Relaxed surfaces of Ni4Al3Ge (Im-3m)

Miller indices refer to the conventional cell with roughly a = 5.7 Å. A slab's termination, or an adsorbate's site, needn't be the most stable one. Unless it was free, the lattice is the bulk crystal's, which may come from another functional.

A (110) slab (9 Al, 3 Ge and 12 Ni atoms), relaxed in LDA with the first 8 atoms held:
24
Lattice="4.9125 0 0 -1.6375 4.6316 0 0 0 24.0077" pbc="T T F"
Ge 0 0 11.001
Ni 2.456 0 11.001
Ni -0.819 2.316 11.001
Al 1.638 2.316 11.001
Ni 0.819 1.158 13.007
Al 3.275 1.158 13.007
Al 0 3.474 13.007
Ni 2.456 3.474 13.007
Ge 1.638 2.316 6.863
Al 0 0 6.962
Ni 2.456 0 7.078
Ni -0.819 2.316 7.078
Ni 0.815 1.152 9.027
Al 3.255 1.172 8.977
Al 0.02 3.46 8.977
Ni 2.46 3.479 9.027
Al 0 0 15.017
Ni 2.456 0 15.005
Ni -0.819 2.316 15.005
Ge 1.638 2.316 14.998
Ni 0.838 1.185 16.878
Ni 2.437 3.447 16.878
Al 3.302 1.139 17.147
Al -0.027 3.493 17.147

A (211) slab (15 Al, 5 Ge and 20 Ni atoms), relaxed in LDA:
40
Lattice="4.9125 0 0 0 8.0221 0 0 0 25.5589" pbc="T T F"
Al 1.626 1.963 7.069
Ni 4.035 2.058 7.285
Ge 0.018 4.061 8.02
Al 4.9 8.002 8.014
Ni 2.458 3.932 8.249
Ni 2.462 0.089 8.307
Al 3.309 6.005 9.131
Ni 0.873 6.011 9.199
Ni 0.803 1.993 9.403
Al 3.273 2.018 9.426
Ni 4.105 7.965 10.439
Al 1.618 4.027 10.45
Ni 4.096 4.048 10.461
Ge 1.622 7.993 10.467
Al 4.89 2.001 11.627
Al 0.012 6.013 11.597
Ni 2.466 6.017 11.575
Ni 2.415 2.013 11.676
Ni 0.819 4.022 12.779
Ge 3.275 4.037 12.779
Ni 0.819 8.012 12.779
Al 3.275 8.001 12.779
Al 1.66 2.001 13.932
Ni 4.135 2.013 13.883
Al 1.625 6.013 13.961
Ni 4.084 6.017 13.984
Al 0.019 4.027 15.109
Ni 2.454 4.048 15.098
Ge 0.015 7.993 15.092
Ni 2.445 7.965 15.12
Al 3.277 2.018 16.133
Ni 0.834 1.993 16.156
Ni 0.765 6.011 16.36
Al 3.241 6.005 16.428
Ni 4.088 0.089 17.252
Ni 4.092 3.932 17.31
Ge 1.619 4.061 17.538
Al 1.65 8.002 17.545
Ni 2.515 2.058 18.274
Al 0.012 1.963 18.49

A (321) slab (21 Al, 7 Ge and 28 Ni atoms), relaxed in LDA with the first 24 atoms held:
56
Lattice="4.9125 0 0 -1.6375 12.254 0 0 0 25.3503" pbc="T T F"
Ge 0 2.626 10.78
Ni 2.456 2.626 10.78
Ni -0.819 8.753 10.78
Al 1.638 8.753 10.78
Ni 0.819 0.438 11.538
Al 3.275 0.438 11.538
Al 0 6.565 11.538
Ni 2.456 6.565 11.538
Ni 0.819 4.376 12.296
Al 3.275 4.376 12.296
Ge 0 10.503 12.296
Ni 2.456 10.503 12.296
Al 1.638 2.188 13.054
Ni 4.094 2.188 13.054
Ni 0.819 8.315 13.054
Al 3.275 8.315 13.054
Al 0 0 13.812
Ni 2.456 0 13.812
Ni -0.819 6.127 13.812
Ge 1.638 6.127 13.812
Al 0 3.939 14.57
Ni 2.456 3.939 14.57
Ni -0.819 10.066 14.57
Al 1.638 10.066 14.57
Al 0.021 1.286 7.081
Ni 2.433 1.138 7.256
Ge 1.65 11.267 7.62
Ni -0.822 11.341 7.859
Al 3.265 3.071 8.384
Al 0.009 9.164 8.459
Ni 0.83 2.935 8.64
Ni 2.466 9.221 8.578
Ge 3.279 6.99 9.145
Al 1.64 0.809 9.339
Ni 4.084 0.85 9.344
Ni 0.824 7.078 9.354
Ni 4.137 4.812 9.945
Al 1.668 4.851 9.872
Al 3.259 10.925 10.023
Ni 0.822 10.924 10.076
Ni 0.804 1.779 15.311
Ge 3.268 1.762 15.291
Ni 2.406 7.874 15.404
Al -0.033 7.853 15.481
Ni 0.823 5.625 15.945
Al -0.011 11.851 16.005
Ni 2.455 11.853 16.006
Al 3.286 5.684 16.218
Ni 4.062 3.427 16.729
Ni 0.799 9.739 16.76
Ge 3.24 9.569 16.95
Al 1.595 3.584 16.984
Ni 2.453 1.354 17.422
Al 0.015 1.37 17.727
Ni -0.805 11.416 18.069
Al 1.608 11.491 18.284
